Relaxed structures from a DFT study of As substituting for Si at the coherent interface of C54 TiSi2(001) with O-terminated α-quartz SiO2(0001)

They can include metastable forms and reference structures, such as a clean host or a free molecule. Learned potentials proposed many of the starting structures, and made any amorphous part.

A slab (AsO36Si52Ti19, net moment 0.7 μB), relaxed in r2SCAN with the first 18 atoms held:
108
Lattice="7.1153 4.1324 0 -7.1577 4.1324 0 0 0 37.04" pbc="T T F"
Si -4.676 4.954 15.169
Si 0.068 4.98 15.175
Si 4.831 4.99 15.181
O -5.15 3.595 15.866
O -0.385 3.609 15.864
O 4.371 3.619 15.863
O 2.377 1.972 16.343
O -2.396 1.996 16.363
O -0.05 6.122 16.351
Ti -0.74 3.095 17.642
Ti 4.021 3.1 17.641
Ti 1.616 7.224 17.646
Si -3.191 1.908 17.869
Si 1.578 1.91 17.852
Si -0.834 6.043 17.862
Si -0.539 0.388 18.054
Si -2.941 4.523 18.057
Si 1.821 4.516 18.051
O -0.459 1.627 6.486
O -2.865 5.767 6.491
O 1.908 5.77 6.487
O -0.682 2.888 7.469
O 4.078 2.896 7.476
O 1.686 7.029 7.472
Si -0.055 1.504 8.046
Si -2.457 5.641 8.05
Si 2.307 5.642 8.047
O 1.452 1.466 8.558
O -0.948 5.593 8.556
O 3.814 5.597 8.563
O -0.906 0.632 9.106
O -3.309 4.773 9.113
O 1.452 4.772 9.105
Si -4.787 4.984 9.725
Si -0.024 4.98 9.72
Si 4.735 4.978 9.726
O -5.324 3.572 10.292
O -0.555 3.564 10.284
O 4.197 3.567 10.293
O -2.349 1.847 10.998
O 2.395 1.856 10.996
O 0 5.982 10.993
Si -1.418 3.038 11.551
Si 3.328 3.041 11.558
Si 0.926 7.173 11.555
O 0.027 0.053 12.187
O -2.357 4.189 12.173
O 2.397 4.193 12.188
O -0.422 2.545 12.726
O 4.318 2.539 12.733
O 1.922 6.679 12.728
Si 0.103 1.162 13.361
Si -2.298 5.289 13.355
Si 2.457 5.301 13.365
O 1.61 1.321 13.903
O -0.797 5.472 13.904
O 3.959 5.484 13.915
O -3.164 4.827 14.639
O 1.584 4.858 14.649
O -0.771 0.734 14.651
Ti -4.344 5.244 20.008
Ti 0.414 5.242 20.005
Ti 5.173 5.244 20.008
Si -4.336 2.507 20.062
Si 0.426 2.505 20.055
Si -1.963 3.817 20.087
Si 2.794 3.818 20.089
Si -1.978 6.642 20.059
Si 0.395 7.95 20.086
Ti 0.442 1.107 22.202
Si -1.913 2.487 22.199
Si 2.847 2.489 22.203
Si -4.375 3.847 22.183
Si 0.391 3.847 22.174
Si 5.143 3.855 22.179
Ti -1.967 5.242 22.203
Ti 2.791 5.241 22.208
Si 0.447 6.62 22.198
Si -0.801 1.756 24.318
Ti -3.148 3.179 24.328
Ti 1.608 3.167 24.325
Si -5.493 4.562 24.343
Si -0.733 4.569 24.31
Si 4.018 4.562 24.334
Si -3.198 5.907 24.34
Si 1.563 5.921 24.347
Ti -0.791 7.295 24.316
Si -0.677 0.404 26.436
Ti -0.807 3.186 26.429
Si -0.799 5.901 26.447
Si 1.603 1.796 26.482
Ti -5.501 3.176 26.534
Ti 4.002 3.162 26.484
Si -3.158 4.56 26.501
Si 1.639 4.557 26.458
Si 3.942 5.929 26.456
Ti -1.905 1.127 28.51
Si 0.336 2.498 28.473
Si 2.792 3.941 28.585
Si -1.933 4.123 28.576
Ti 0.454 5.218 28.604
Si -1.78 6.64 28.606
Ti -4.389 5.315 28.666
Si 2.806 6.407 28.663
Si 0.39 7.95 28.73
As -2.757 2.856 30.406
Si 1.562 3.095 30.385
Ti -0.241 1.313 30.529

A slab (AsO36Si52Ti19, net moment 1 μB), relaxed in r2SCAN with the first 18 atoms held:
108
Lattice="7.1153 4.1324 0 -7.1577 4.1324 0 0 0 37.04" pbc="T T F"
Si -4.676 4.954 15.169
Si 0.068 4.98 15.175
Si 4.831 4.99 15.181
O -5.15 3.595 15.866
O -0.385 3.609 15.864
O 4.371 3.619 15.863
O 2.377 1.972 16.343
O -2.396 1.996 16.363
O -0.05 6.122 16.351
Ti -0.74 3.095 17.642
Ti 4.021 3.1 17.641
Ti 1.616 7.224 17.646
Si -3.191 1.908 17.869
Si 1.578 1.91 17.852
Si -0.834 6.043 17.862
Si -0.539 0.388 18.054
Si -2.941 4.523 18.057
Si 1.821 4.516 18.051
O -0.46 1.627 6.485
O -2.865 5.769 6.492
O 1.909 5.768 6.486
O -0.682 2.888 7.469
O 4.079 2.897 7.478
O 1.685 7.028 7.47
Si -0.056 1.504 8.045
Si 2.308 5.642 8.047
Si -2.457 5.642 8.05
O 1.452 1.464 8.556
O -0.948 5.593 8.556
O 3.813 5.599 8.564
O -0.906 0.632 9.106
O -3.309 4.774 9.112
O 1.452 4.772 9.104
Si -4.787 4.984 9.725
Si -0.024 4.98 9.72
Si 4.735 4.978 9.726
O -5.323 3.572 10.292
O -0.554 3.564 10.284
O 4.197 3.567 10.293
O -2.348 1.847 10.998
O 2.393 1.857 10.995
O 0 5.982 10.993
Si -1.418 3.038 11.551
Si 3.328 3.041 11.557
Si 0.926 7.173 11.555
O 0.027 0.053 12.187
O -2.357 4.188 12.173
O 2.396 4.193 12.189
O -0.422 2.545 12.726
O 4.318 2.538 12.732
O 1.922 6.679 12.728
Si 0.103 1.162 13.361
Si -2.298 5.289 13.355
Si 2.457 5.301 13.365
O 1.61 1.321 13.904
O -0.797 5.472 13.904
O 3.959 5.484 13.915
O -3.164 4.828 14.638
O 1.584 4.858 14.649
O -0.771 0.734 14.65
Ti -4.344 5.244 20.008
Ti 0.413 5.242 20.004
Ti 5.173 5.244 20.008
Si -4.336 2.507 20.062
Si 0.425 2.504 20.054
Si -1.964 3.817 20.087
Si 2.794 3.819 20.089
Si -1.978 6.642 20.06
Si 0.395 7.95 20.085
Ti 0.441 1.106 22.203
Si -1.912 2.486 22.199
Si 2.847 2.49 22.204
Si -4.376 3.848 22.182
Si 0.391 3.847 22.173
Si 5.141 3.854 22.179
Ti -1.969 5.242 22.204
Ti 2.791 5.242 22.208
Si 0.445 6.62 22.197
Si -0.803 1.753 24.321
Ti -3.149 3.179 24.326
Ti 1.606 3.161 24.326
Si -5.495 4.558 24.345
Si -0.735 4.567 24.304
Si 4.019 4.569 24.336
Si -3.199 5.906 24.342
Si 1.567 5.93 24.342
Ti -0.789 7.3 24.317
Si -0.682 0.408 26.447
Ti -0.794 3.189 26.423
Si 1.618 4.556 26.435
Si -0.804 5.901 26.436
Si 1.64 1.786 26.485
Ti 4.01 3.165 26.484
Si -3.137 4.557 26.514
Si 3.931 5.932 26.458
Ti 1.609 7.308 26.543
Si 0.345 2.427 28.438
Ti -1.916 1.15 28.522
Si 2.788 4.011 28.514
Si -1.94 4.026 28.593
Ti 0.45 5.218 28.59
Si -1.777 6.6 28.583
Ti -4.382 5.256 28.704
Si 2.821 6.496 28.7
Si 0.375 7.948 28.761
Si -2.768 2.84 30.43
As 1.519 3.209 30.402
Ti -0.307 1.345 30.537

A slab (AsO36Si52Ti19, net moment 0.9 μB), relaxed in r2SCAN with the first 18 atoms held:
108
Lattice="7.1153 4.1324 0 -7.1577 4.1324 0 0 0 37.04" pbc="T T F"
Si -4.676 4.954 15.169
Si 0.068 4.98 15.175
Si 4.831 4.99 15.181
O -5.15 3.595 15.866
O -0.385 3.609 15.864
O 4.371 3.619 15.863
O 2.377 1.972 16.343
O -2.396 1.996 16.363
O -0.05 6.122 16.351
Ti -0.74 3.095 17.642
Ti 4.021 3.1 17.641
Ti 1.616 7.224 17.646
Si -3.191 1.908 17.869
Si 1.578 1.91 17.852
Si -0.834 6.043 17.862
Si -0.539 0.388 18.054
Si -2.941 4.523 18.057
Si 1.821 4.516 18.051
O -0.461 1.628 6.483
O -2.864 5.768 6.489
O 1.908 5.765 6.483
O -0.682 2.889 7.467
O 4.078 2.896 7.475
O 1.685 7.026 7.466
Si -0.057 1.504 8.043
Si -2.458 5.64 8.048
Si 2.307 5.64 8.044
O 1.451 1.463 8.554
O -0.949 5.593 8.555
O 3.812 5.598 8.561
O -0.907 0.632 9.103
O -3.31 4.772 9.109
O 1.451 4.771 9.101
Si -4.787 4.983 9.722
Si -0.024 4.979 9.718
Si 4.734 4.978 9.723
O -5.324 3.572 10.289
O -0.554 3.563 10.282
O 4.196 3.566 10.291
O -2.349 1.847 10.995
O 2.394 1.856 10.993
O 0 5.981 10.991
Si -1.418 3.037 11.549
Si 3.328 3.04 11.555
Si 0.926 7.172 11.553
O 0.027 0.051 12.186
O -2.356 4.187 12.173
O 2.397 4.191 12.188
O -0.422 2.543 12.723
O 4.319 2.537 12.729
O 1.923 6.677 12.726
Si 0.103 1.161 13.36
Si -2.298 5.288 13.354
Si 2.457 5.3 13.364
O 1.61 1.32 13.903
O -0.797 5.472 13.904
O 3.959 5.483 13.914
O -0.771 0.734 14.65
O -3.165 4.827 14.637
O 1.583 4.858 14.648
Ti -4.344 5.244 20.008
Ti 0.414 5.243 20.006
Ti 5.173 5.244 20.007
Si -4.336 2.506 20.063
Si 0.426 2.506 20.052
Si -1.961 3.818 20.085
Si 2.794 3.821 20.09
Si -1.978 6.644 20.058
Si 0.396 7.949 20.086
Ti 0.444 1.108 22.201
Si -1.914 2.489 22.193
Si 2.852 2.491 22.203
Si -4.373 3.849 22.183
Si 0.391 3.847 22.172
Si 5.144 3.855 22.183
Ti -1.967 5.245 22.198
Ti 2.795 5.24 22.211
Si 0.445 6.62 22.2
Si -0.799 1.756 24.307
Ti -3.145 3.183 24.325
Ti 1.61 3.161 24.322
Si -5.49 4.564 24.341
Si -0.732 4.579 24.297
Si 4.021 4.562 24.341
Si -3.2 5.913 24.344
Si 1.57 5.927 24.346
Ti -0.786 7.301 24.326
Si -0.656 0.437 26.436
Ti -0.783 3.191 26.392
Si 1.632 4.555 26.449
Si -0.807 5.891 26.45
Si 1.642 1.792 26.489
Ti 4.025 3.168 26.516
Si -3.134 4.56 26.506
Si 3.94 5.936 26.453
Ti 1.607 7.305 26.531
Si 0.351 2.482 28.448
Ti -1.911 1.12 28.507
Si -1.918 3.908 28.539
Si 2.745 3.989 28.566
Ti 0.424 5.216 28.61
Si -6.689 3.875 28.724
Ti -4.348 5.301 28.707
Si 2.827 6.498 28.683
As -1.878 6.626 28.815
Si -2.752 2.83 30.419
Si 1.528 3.167 30.366
Ti -0.286 1.387 30.528
